Relaxed structures from a DFT study of Si on As's site at the As core of the 90° Shockley partial in GaAs (F-43m)

They can include metastable forms and reference structures, such as a clean host or a free molecule. Learned potentials proposed many of the starting structures, and made any amorphous part.

The defect in the dipole's cell (As287Ga288Si, charge -1), relaxed in r2SCAN:
576
Lattice="19.6274 -19.6999 0.0151 21.968 19.6999 -0.0305 0 0 16.0337" pbc="T T T"
Ga 22.72 -15.997 0.01
As 15.678 -13.531 0.008
As 22.622 -13.539 0.007
Ga 17.996 -12.71 0.011
As 10.981 -10.25 0.022
As 17.969 -10.248 0.007
Ga 20.288 -9.433 0.006
As 20.326 -6.974 0.006
As 27.203 -6.989 -0.001
Ga 29.506 -6.196 0.018
Ga 8.596 -6.114 0.017
Ga 15.703 -6.138 0
Ga 22.643 -6.15 0.002
As 8.502 -3.657 0.017
As 22.767 -3.69 0
As 29.566 -3.741 0.011
Ga 3.807 -2.864 0.014
Ga 18.192 -2.867 0
As 18.536 -0.423 0
Ga 1.101 0.416 0.021
As 35.442 2.836 -0.014
As 21.143 2.871 -0.005
As 14.359 3 -0.01
Ga 30.633 3.597 0.023
Ga 16.642 3.749 -0.001
Ga 23.476 3.706 -0.008
Ga 37.745 3.708 -0.009
As 30.599 6.099 0.036
As 16.712 6.184 0.005
As 23.587 6.162 -0.003
Ga 19.006 6.989 -0.003
Ga 25.921 6.972 -0.002
Ga 32.933 6.956 -0.011
As 12.133 9.409 -0.014
As 19.024 9.436 0.002
As 25.951 9.435 -0.002
Ga 14.429 10.204 0.025
Ga 21.322 10.264 -0.007
Ga 28.277 10.261 0.009
As 21.28 12.719 -0.01
As 28.247 12.727 -0.006
Ga 16.686 13.464 -0.009
Ga 23.583 13.544 -0.013
As 23.471 15.999 -0.022
Ga 18.843 16.802 -0.021
As 3.443 -0.414 0.078
Ga 7.907 0.398 0.057
As 14.403 12.641 0.068
Ga 31.876 -3.006 0.219
Ga 13.889 0.617 0.269
As 32.437 -0.626 0.716
Ga 11.644 0.608 1.301
As 34.725 -0.621 1.741
Ga 12.178 -6.048 1.943
As 12.241 -3.565 1.851
As 28.8 -0.47 1.944
Ga 24.332 0.428 1.929
As 10.97 2.93 1.894
Ga 8.703 7.01 1.944
As 16.983 -16.815 2.011
Ga 19.285 -15.985 2.017
As 19.169 -13.532 2.012
As 26.045 -13.506 1.988
Ga 14.464 -12.748 2.013
Ga 21.474 -12.714 2.009
As 14.465 -10.263 2.008
As 21.44 -10.259 2.007
As 28.305 -10.258 1.988
Ga 30.615 -9.508 2
Ga 9.818 -9.387 2.028
Ga 16.798 -9.434 2.013
Ga 23.741 -9.431 2.006
As 30.606 -7.082 2.007
As 16.841 -6.964 2.018
As 23.771 -6.979 2.005
As 9.829 -6.894 2.017
Ga 19.177 -6.152 2.011
Ga 26.076 -6.17 2
As 5.023 -3.668 2.026
As 19.308 -3.691 2.016
As 26.17 -3.714 1.996
Ga 35.105 -3.036 2.009
Ga 21.645 -2.856 2
Ga 28.474 -2.924 2.01
Ga 14.685 -2.808 1.978
As 21.975 -0.409 1.984
Ga 17.502 0.411 2.031
Ga 39.265 0.432 1.969
As 4.237 2.873 1.998
As 17.717 2.868 2.003
As 24.636 2.875 1.988
Ga 34.148 3.56 1.997
Ga 20.02 3.697 2.002
Ga 27.012 3.666 1.988
Ga 6.491 3.753 1.96
Ga 13.212 3.818 1.968
As 27.092 6.139 2
As 34.097 6.069 1.988
As 13.27 6.237 2
As 20.13 6.153 2.002
Ga 29.443 6.947 2.034
Ga 15.575 6.982 2.009
Ga 22.44 6.985 2.001
As 15.582 9.417 2.025
As 22.474 9.444 2
As 29.463 9.437 2.017
Ga 17.871 10.239 2.008
Ga 24.79 10.27 2
As 17.831 12.686 2.007
As 24.761 12.732 1.995
Ga 20.115 13.524 1.996
Ga 27.08 13.571 2.001
As 20.001 15.977 1.983
Ga 22.281 16.817 1.98
As 21.953 19.273 1.985
Ga 32.892 -6.304 2.116
Ga 7.344 -2.79 2.063
As 15.212 -0.398 2.059
Ga 4.645 0.424 2.065
As 31.699 2.779 2.136
As 32.855 -3.877 2.24
As 7.029 -0.337 2.202
Ga 31.052 0.401 2.445
As 11.755 -0.36 3.632
Ga 11.191 -2.749 3.912
As 38.071 -0.429 3.915
Ga 27.654 0.409 3.898
Ga 35.685 0.413 3.876
Ga 9.858 3.8 3.923
As 9.846 6.232 3.94
As 20.44 -16.823 4.018
Ga 22.731 -15.995 4.021
As 15.673 -13.544 4.013
As 22.618 -13.544 4.014
Ga 17.995 -12.72 4.014
Ga 24.909 -12.722 4.007
As 10.981 -10.263 4.025
As 17.97 -10.26 4.012
As 24.865 -10.275 4.007
Ga 27.16 -9.477 3.997
Ga 13.303 -9.389 4.004
Ga 20.289 -9.441 4.011
As 20.328 -6.983 4.01
As 27.159 -7.044 4.004
As 13.323 -6.898 3.982
Ga 29.468 -6.331 4.01
Ga 22.641 -6.152 4.006
Ga 15.68 -6.109 4.02
Ga 8.674 -5.999 4.027
As 29.461 -3.917 3.999
As 36.236 -3.771 4.033
As 22.763 -3.697 4.002
As 15.779 -3.642 4.029
As 8.699 -3.491 4.031
Ga 3.782 -2.876 4.019
Ga 25.078 -2.872 3.996
Ga 18.162 -2.849 4.017
As 3.44 -0.421 4.017
As 25.352 -0.42 3.971
Ga 1.122 0.421 3.995
Ga 14.054 0.395 4.046
Ga 20.875 0.42 4.021
As 28.152 2.832 4.021
As 14.285 2.869 3.956
As 21.154 2.872 4.003
As 35.414 2.857 3.992
As 7.574 2.998 3.989
Ga 16.58 3.681 4.001
Ga 23.486 3.702 3.995
Ga 37.75 3.696 3.977
As 16.682 6.136 4.011
As 23.598 6.164 4
Ga 32.942 6.939 4.003
Ga 12.136 7.016 4.002
Ga 18.982 6.959 4.005
Ga 25.931 6.986 3.999
As 12.129 9.442 4.009
As 19.012 9.412 4.007
As 25.971 9.458 4.001
Ga 14.439 10.191 4.038
Ga 21.31 10.25 4.004
Ga 28.303 10.305 4.01
As 21.271 12.706 4
As 28.306 12.789 4
Ga 16.688 13.48 4.02
Ga 23.572 13.532 3.996
As 23.453 15.987 3.987
Ga 18.848 16.82 3.981
As 18.525 -0.406 4.075
Ga 30.581 3.607 4.132
As 30.597 6.097 4.071
As 14.423 12.619 4.08
Ga 31.671 -3.041 4.243
Ga 8.068 0.608 4.288
As 31.156 -0.638 4.769
Ga 10.307 0.599 5.326
As 28.853 -0.621 5.761
As 34.776 -0.481 5.929
Ga 39.245 0.419 5.929
As 10.94 2.922 5.904
As 16.958 -16.824 6.017
Ga 19.269 -15.998 6.02
As 19.158 -13.541 6.022
As 26.044 -13.504 6.025
Ga 14.505 -12.705 6.019
Ga 21.466 -12.724 6.02
As 21.43 -10.267 6.018
As 28.308 -10.26 6.001
As 14.483 -10.235 6.006
Ga 30.61 -9.483 6.029
Ga 9.819 -9.395 6.03
Ga 16.814 -9.425 6.015
Ga 23.732 -9.443 6.01
As 30.603 -7.054 6.038
As 16.854 -6.964 6.009
As 23.756 -6.993 6.012
As 9.828 -6.901 6.028
Ga 19.188 -6.152 6.012
Ga 26.061 -6.201 6.01
Ga 12.174 -6.052 6.007
As 26.129 -3.755 6.01
As 4.997 -3.697 6.015
As 19.318 -3.697 6.008
As 12.228 -3.564 6.005
Ga 28.429 -3.024 5.985
Ga 21.654 -2.863 6.008
Ga 35.077 -2.943 6.019
Ga 7.304 -2.809 6.014
As 21.991 -0.417 6.016
Ga 24.311 0.439 5.996
As 4.234 2.877 6.013
As 17.694 2.864 6.011
As 24.621 2.884 6.008
Ga 13.231 3.711 5.969
Ga 20.011 3.686 6.004
Ga 26.982 3.697 6
Ga 34.237 3.685 6.038
Ga 6.498 3.756 6.018
As 20.124 6.145 6.009
As 13.257 6.161 5.99
As 27.08 6.16 6.013
As 34.153 6.15 6.011
Ga 8.708 7.001 5.962
Ga 15.555 6.955 6.017
Ga 22.437 6.975 6.004
Ga 29.427 6.971 6.049
As 15.575 9.397 6.039
As 22.47 9.434 6.006
As 29.457 9.451 6.022
Ga 17.869 10.219 6.012
Ga 24.786 10.257 6.005
As 17.839 12.665 6.011
As 24.751 12.716 5.999
Ga 20.116 13.529 6.002
Ga 27.066 13.549 5.997
As 20.003 15.987 5.99
Ga 22.285 16.826 5.99
As 21.972 19.286 5.966
Ga 32.899 -6.291 6.093
Ga 14.64 -2.781 6.056
As 6.748 -0.4 6.094
Ga 4.467 0.414 6.055
Ga 17.325 0.418 6.071
As 32.866 -3.859 6.173
As 14.931 -0.331 6.197
As 31.909 2.823 6.154
Ga 32.548 0.44 6.464
As 10.197 -0.387 7.636
Ga 10.813 -2.774 7.912
As 25.509 -0.419 7.939
Ga 27.906 0.42 7.9
Ga 35.924 0.392 7.887
Ga 9.872 3.77 7.925
As 20.431 -16.825 8.027
Ga 22.721 -15.997 8.026
As 15.677 -13.532 8.029
As 22.622 -13.539 8.024
Ga 17.997 -12.711 8.028
Ga 24.904 -12.679 8.016
As 10.98 -10.253 8.039
As 17.968 -10.25 8.025
As 24.878 -10.236 8.016
Ga 13.313 -9.417 8.015
Ga 20.287 -9.434 8.022
Ga 27.182 -9.437 8.005
As 20.325 -6.975 8.022
As 27.202 -6.989 8.016
As 13.354 -6.942 7.99
Ga 22.642 -6.151 8.019
Ga 29.506 -6.199 8.035
Ga 8.595 -6.114 8.034
Ga 15.703 -6.14 8.017
As 36.225 -3.795 8.007
As 8.502 -3.658 8.033
As 15.832 -3.683 8.011
As 22.766 -3.691 8.017
As 29.563 -3.743 8.03
Ga 3.808 -2.864 8.032
Ga 18.192 -2.868 8.017
Ga 25.086 -2.86 8.01
As 18.535 -0.424 8.016
As 38.222 -0.436 7.967
Ga 1.101 0.416 8.039
Ga 20.857 0.421 8
As 35.443 2.827 8.024
As 7.629 2.879 7.999
As 21.141 2.87 8.011
As 28.187 2.859 7.983
As 14.359 2.999 8.007
Ga 16.641 3.749 8.016
Ga 23.472 3.707 8.009
Ga 37.754 3.709 8.006
As 30.602 6.104 8.048
As 9.84 6.204 7.961
As 16.712 6.184 8.022
As 23.585 6.162 8.014
Ga 12.138 6.978 7.992
Ga 19.006 6.989 8.015
Ga 25.917 6.974 8.02
Ga 32.94 6.953 8.021
As 12.133 9.409 8.003
As 19.024 9.436 8.02
As 25.949 9.437 8.015
Ga 14.43 10.202 8.042
Ga 21.322 10.264 8.011
Ga 28.276 10.262 8.028
As 21.28 12.719 8.008
As 28.246 12.727 8.01
Ga 16.687 13.464 8.008
Ga 23.583 13.544 8.005
As 23.471 15.999 7.996
Ga 18.846 16.8 7.997
As 3.444 -0.414 8.095
Ga 7.907 0.398 8.074
Ga 30.595 3.615 8.107
As 14.404 12.64 8.085
Ga 31.874 -3.013 8.233
Ga 13.888 0.617 8.285
As 32.427 -0.626 8.745
Ga 11.644 0.608 9.318
As 34.719 -0.613 9.766
As 12.241 -3.566 9.867
As 10.969 2.93 9.911
As 16.982 -16.814 10.03
Ga 19.284 -15.985 10.032
As 19.169 -13.532 10.029
As 26.044 -13.506 10.005
Ga 14.464 -12.748 10.036
Ga 21.474 -12.715 10.026
As 14.465 -10.263 10.027
As 21.439 -10.259 10.023
As 28.305 -10.259 10.005
Ga 30.615 -9.509 10.017
Ga 9.818 -9.388 10.048
Ga 16.798 -9.434 10.032
Ga 23.74 -9.432 10.023
As 30.605 -7.083 10.024
As 16.84 -6.964 10.035
As 23.77 -6.98 10.021
As 9.829 -6.894 10.033
Ga 19.177 -6.152 10.028
Ga 26.075 -6.172 10.017
Ga 12.178 -6.048 9.96
As 5.023 -3.668 10.043
As 19.307 -3.691 10.033
As 26.169 -3.716 10.014
Ga 35.102 -3.032 10.027
Ga 21.645 -2.857 10.018
Ga 28.473 -2.926 10.031
Ga 14.685 -2.808 9.995
As 28.796 -0.472 9.967
As 21.975 -0.409 10
Ga 17.502 0.41 10.047
Ga 24.331 0.428 9.95
Ga 39.266 0.432 9.991
As 4.237 2.872 10.016
As 17.717 2.868 10.02
As 24.635 2.874 10.001
Ga 34.145 3.56 10.037
Ga 20.02 3.697 10.02
Ga 27.012 3.666 10.021
Ga 6.491 3.753 9.977
Ga 13.212 3.818 9.985
As 27.093 6.138 10.016
As 34.098 6.069 10.018
As 13.27 6.237 10.018
As 20.13 6.152 10.019
Ga 8.703 7.01 9.961
Ga 15.575 6.982 10.027
Ga 22.439 6.985 10.02
As 15.581 9.418 10.043
As 22.474 9.444 10.018
As 29.464 9.432 10.03
Ga 17.871 10.239 10.025
Ga 24.79 10.27 10.019
As 17.831 12.686 10.024
As 24.761 12.732 10.013
Ga 20.115 13.524 10.014
Ga 27.08 13.571 10.018
As 20.001 15.977 10.002
Ga 22.281 16.817 9.998
As 21.953 19.273 10.002
Ga 32.891 -6.303 10.132
Ga 7.344 -2.79 10.08
As 15.212 -0.398 10.076
Ga 4.645 0.424 10.082
Ga 29.446 6.941 10.068
As 7.029 -0.337 10.219
As 31.697 2.784 10.16
As 32.853 -3.876 10.256
Ga 31.041 0.404 10.484
As 11.755 -0.36 11.649
Ga 11.191 -2.749 11.929
As 38.068 -0.428 11.933
Ga 27.652 0.421 11.919
Ga 35.682 0.426 11.916
Ga 9.857 3.8 11.94
As 20.437 -16.823 12.035
Ga 22.728 -15.995 12.038
As 15.674 -13.542 12.034
As 22.616 -13.544 12.031
Ga 17.994 -12.719 12.031
Ga 24.907 -12.723 12.024
As 10.981 -10.261 12.043
As 17.971 -10.258 12.03
As 24.864 -10.276 12.024
Ga 27.159 -9.479 12.014
Ga 13.302 -9.386 12.023
Ga 20.289 -9.44 12.027
As 20.329 -6.982 12.027
As 27.156 -7.047 12.021
As 13.324 -6.895 11.999
Ga 29.465 -6.334 12.028
Ga 22.642 -6.152 12.023
Ga 15.68 -6.107 12.037
Ga 8.674 -5.999 12.044
As 29.458 -3.923 12.017
As 22.763 -3.697 12.019
As 15.779 -3.641 12.046
As 8.699 -3.491 12.047
Ga 3.782 -2.876 12.036
Ga 25.078 -2.871 12.015
Ga 18.162 -2.848 12.034
As 3.44 -0.421 12.034
As 25.354 -0.42 11.989
Ga 1.122 0.421 12.013
Ga 20.875 0.421 12.039
As 28.162 2.835 12.031
As 14.285 2.869 11.973
As 21.156 2.872 12.019
As 35.412 2.866 12.029
As 7.573 2.998 12.006
Ga 16.58 3.682 12.018
Ga 23.489 3.701 12.012
Ga 37.741 3.696 11.993
As 16.682 6.137 12.028
As 9.845 6.232 11.958
As 23.6 6.164 12.017
Ga 32.933 6.941 12.036
Ga 12.136 7.016 12.019
Ga 18.982 6.959 12.022
Ga 25.935 6.983 12.021
As 12.128 9.443 12.026
As 19.012 9.412 12.024
As 25.973 9.456 12.017
Ga 21.31 10.25 12.022
Ga 28.306 10.301 12.027
As 21.271 12.705 12.017
As 28.307 12.787 12.016
Ga 16.686 13.483 12.036
Ga 23.572 13.532 12.014
As 23.453 15.987 12.004
Ga 18.845 16.821 11.998
As 36.233 -3.769 12.05
As 18.526 -0.406 12.091
Ga 14.054 0.395 12.063
As 30.597 6.077 12.083
Ga 14.438 10.194 12.055
As 14.421 12.621 12.097
Ga 30.621 3.57 12.229
Ga 31.665 -3.037 12.254
Ga 8.068 0.608 12.305
As 31.177 -0.645 12.791
Ga 10.307 0.599 13.343
As 28.863 -0.617 13.772
As 34.754 -0.487 13.95
Ga 39.243 0.422 13.946
As 10.94 2.922 13.921
As 16.955 -16.822 14.034
Ga 19.265 -15.998 14.037
As 19.158 -13.541 14.039
As 26.043 -13.504 14.042
Ga 14.502 -12.694 14.036
Ga 21.465 -12.724 14.037
As 21.43 -10.267 14.035
As 28.308 -10.261 14.018
As 14.488 -10.226 14.023
Ga 30.609 -9.483 14.046
Ga 9.818 -9.392 14.046
Ga 16.817 -9.419 14.032
Ga 23.732 -9.443 14.027
As 16.857 -6.959 14.026
As 23.756 -6.993 14.029
As 9.828 -6.899 14.045
Ga 26.061 -6.2 14.027
Ga 19.189 -6.149 14.029
Ga 12.175 -6.05 14.024
As 26.131 -3.754 14.027
As 4.998 -3.698 14.032
As 19.32 -3.694 14.025
As 12.229 -3.562 14.022
Ga 28.43 -3.017 14.001
Ga 21.655 -2.861 14.025
Ga 35.074 -2.937 14.035
Ga 7.304 -2.81 14.03
As 21.992 -0.416 14.034
Ga 24.312 0.441 14.014
As 4.232 2.877 14.03
As 17.696 2.864 14.028
As 24.624 2.884 14.024
Ga 13.231 3.711 13.986
Ga 20.014 3.686 14.02
Ga 26.99 3.688 14.015
Ga 6.497 3.755 14.035
As 20.125 6.145 14.025
As 13.257 6.161 14.007
As 27.087 6.155 14.029
As 34.164 6.156 14.027
Ga 8.708 7.001 13.979
Ga 15.555 6.957 14.034
Ga 22.438 6.973 14.02
As 22.471 9.433 14.023
As 29.459 9.448 14.038
Ga 17.869 10.22 14.028
Ga 24.788 10.255 14.021
As 17.838 12.665 14.027
As 24.751 12.715 14.016
Ga 20.115 13.53 14.019
Ga 27.067 13.548 14.014
As 20.002 15.987 14.006
Ga 22.284 16.827 14.007
As 21.97 19.286 13.982
As 30.603 -7.055 14.055
Ga 32.897 -6.285 14.11
Ga 14.641 -2.78 14.073
As 6.747 -0.4 14.111
Ga 4.467 0.414 14.072
Ga 17.326 0.419 14.088
Ga 34.146 3.678 14.054
Ga 29.439 6.965 14.062
As 15.574 9.398 14.055
As 32.863 -3.856 14.188
As 14.932 -0.33 14.213
Si 31.903 2.827 14.173
Ga 32.546 0.523 14.478
As 10.197 -0.386 15.653
Ga 10.814 -2.773 15.929
Ga 27.912 0.433 15.909
Ga 35.918 0.401 15.892
Ga 9.872 3.77 15.941
As 20.429 -16.824 16.043
Ga 24.904 -12.679 16.033
As 24.878 -10.235 16.033
Ga 13.312 -9.414 16.03
Ga 27.182 -9.436 16.021
As 13.355 -6.94 16.007
As 36.224 -3.797 16.021
As 15.832 -3.682 16.028
Ga 25.088 -2.857 16.025
As 25.515 -0.418 15.955
As 38.216 -0.435 15.982
Ga 20.857 0.422 16.016
As 7.628 2.879 16.015
As 28.197 2.868 16.004
As 9.84 6.204 15.978
Ga 12.138 6.978 16.009
